Relaxed point defects in BiScO4 (Cmmm)

Each is one defect in a periodic cell, named by the atoms that it adds and removes. Nearby atoms may have rearranged, and its site needn't be the most stable one. Unless it was free, the lattice is the bulk crystal's, which may come from another functional.

O in place of one Bi atom (Bi11O49Sc12, charge +2, atomic moments summing to 4.1 μB), loosely relaxed in r2SCAN:
72
Lattice="6.7351 -6.9918 0 -6.7351 -6.9918 0 0 0 -9.8469" pbc="T T T"
Bi 3.354 -10.49 -9.846
O -1.312 -10.419 -9.839
O 2.134 -6.99 -9.836
O 4.867 -7.237 -9.648
O -0.649 -0.794 -9.594
O -0.317 -1.33 -8.346
Sc 0.01 -10.399 -8.212
O -3.415 -9.102 -8.229
O 3.359 -9.103 -8.208
O 0.05 -8.322 -8.188
Sc -3.348 -6.985 -8.233
O 0.051 -5.634 -8.21
O -3.396 -4.867 -8.218
O 3.372 -4.88 -8.209
Sc 0.002 -3.579 -8.238
O -0.207 -12.509 -8.131
Sc 3.254 -6.988 -8.084
O -1.311 -10.52 -6.588
O 1.302 -10.458 -6.564
Bi 3.365 -10.476 -6.563
O -4.712 -7.011 -6.63
O -2.075 -6.962 -6.592
O 4.66 -6.949 -6.554
O -1.301 -3.497 -6.598
Bi 3.348 -3.484 -6.568
O 1.28 -3.432 -6.598
Bi -0.018 -13.892 -6.546
Bi -0.019 -6.961 -6.542
O 2.049 -6.989 -6.481
O -0.018 -1.335 -4.971
O -0.018 -12.595 -4.902
Sc 0.013 -10.488 -4.921
O -3.35 -9.103 -4.931
O 3.399 -9.106 -4.917
O -0.03 -8.361 -4.937
Sc -3.369 -6.973 -4.946
Sc 3.406 -6.984 -4.883
O 0.021 -5.6 -4.905
O -3.38 -4.859 -4.944
O 3.322 -4.847 -4.905
Sc -0.035 -3.461 -4.946
Bi -3.353 -10.459 -3.279
O -1.292 -10.498 -3.266
O 1.301 -10.464 -3.272
Bi 3.362 -10.491 -3.289
Bi -6.691 -6.991 -3.285
O -2.061 -6.983 -3.303
Bi -0.007 -7.016 -3.295
O 2.073 -7.011 -3.278
O -4.641 -6.88 -3.321
O -1.314 -3.541 -3.289
O 1.29 -3.404 -3.272
O 4.712 -7.004 -3.217
O 0.415 -1.567 -1.914
Sc -3.36 -6.987 -1.676
Sc 3.313 -6.997 -1.694
O 0.066 -5.658 -1.66
O -0.15 -12.648 -1.63
Sc -0.009 -10.469 -1.627
O -3.365 -9.101 -1.63
O 3.417 -9.106 -1.626
O 0.041 -8.366 -1.64
O -3.393 -4.867 -1.629
O 3.4 -4.877 -1.64
Sc -0.038 -3.594 -1.632
O 1.29 -10.506 -0.003
O -2.04 -6.983 -0.021
Bi 0.032 -6.998 -0.008
O -4.734 -6.786 -0.027
O -1.314 -3.522 -0.006
O 1.297 -3.535 -0.004
Bi 3.362 -3.499 -0.002

Bi in place of one Sc atom (Bi13O48Sc11, charge +1, atomic moments summing to 0.9 μB), loosely relaxed in r2SCAN:
72
Lattice="6.7351 -6.9918 0 -6.7351 -6.9918 0 0 0 -9.8469" pbc="T T T"
O 0.038 -12.623 -8.208
Sc 0.002 -10.487 -8.208
O -3.368 -9.151 -8.207
O 3.367 -9.105 -8.209
O -0.034 -8.351 -8.207
Bi -3.366 -6.992 -8.209
Sc 3.37 -6.992 -8.207
O -0.04 -5.633 -8.207
O 3.372 -4.88 -8.208
O -3.362 -4.832 -8.209
Sc 0.003 -3.496 -8.208
O 0.045 -1.361 -8.207
O -1.299 -10.505 -6.567
O 1.304 -10.473 -6.57
Bi 0.044 -6.993 -6.56
O 2.09 -6.99 -6.567
O 4.648 -6.995 -6.565
Bi 6.695 -6.992 -6.56
O -1.299 -3.474 -6.567
O 1.304 -3.517 -6.57
Bi 3.37 -10.441 -6.545
O -4.689 -6.987 -6.528
O -2.042 -6.995 -6.522
Bi 3.37 -3.543 -6.543
O 0.013 -12.618 -4.921
Sc 0.003 -10.488 -4.923
O -3.37 -9.115 -4.938
O 3.365 -9.108 -4.9
O 0 -8.36 -4.925
Sc -3.366 -6.992 -4.864
Sc 3.367 -6.993 -4.91
O -0.005 -5.624 -4.926
O -3.365 -4.868 -4.937
O 3.37 -4.878 -4.9
Sc 0.004 -3.496 -4.923
O 0.019 -1.366 -4.922
Bi -3.366 -10.468 -3.29
O -1.3 -10.478 -3.287
O 1.304 -10.499 -3.284
O -4.668 -6.99 -3.278
O -2.062 -6.994 -3.286
Bi 0.01 -6.992 -3.288
O 2.068 -6.99 -3.284
O 4.671 -6.995 -3.289
Bi 6.73 -6.993 -3.284
Bi -3.365 -3.516 -3.285
O -1.3 -3.5 -3.288
O 1.304 -3.49 -3.284
O 3.368 -9.107 -1.672
Sc -3.365 -6.993 -1.7
Sc 3.372 -6.991 -1.664
O 3.374 -4.875 -1.673
O 0.003 -12.618 -1.644
Sc 0.002 -10.489 -1.65
O -3.365 -9.118 -1.634
O -0.009 -8.358 -1.65
O -0.013 -5.626 -1.65
O -3.36 -4.869 -1.633
Sc 0.001 -3.496 -1.65
O 0.008 -1.366 -1.643
O -1.3 -10.503 -0.001
O 1.304 -10.472 -0.004
Bi 3.369 -10.44 -0.028
O -4.691 -6.988 -0.046
O -2.039 -6.996 -0.04
Bi 0.047 -6.992 -0.01
O 2.093 -6.989 -0.005
O 4.648 -6.995 -0.004
Bi 6.694 -6.992 -0.005
O -1.3 -3.476 -0.001
O 1.303 -3.519 -0.004
Bi 3.369 -3.543 -0.024
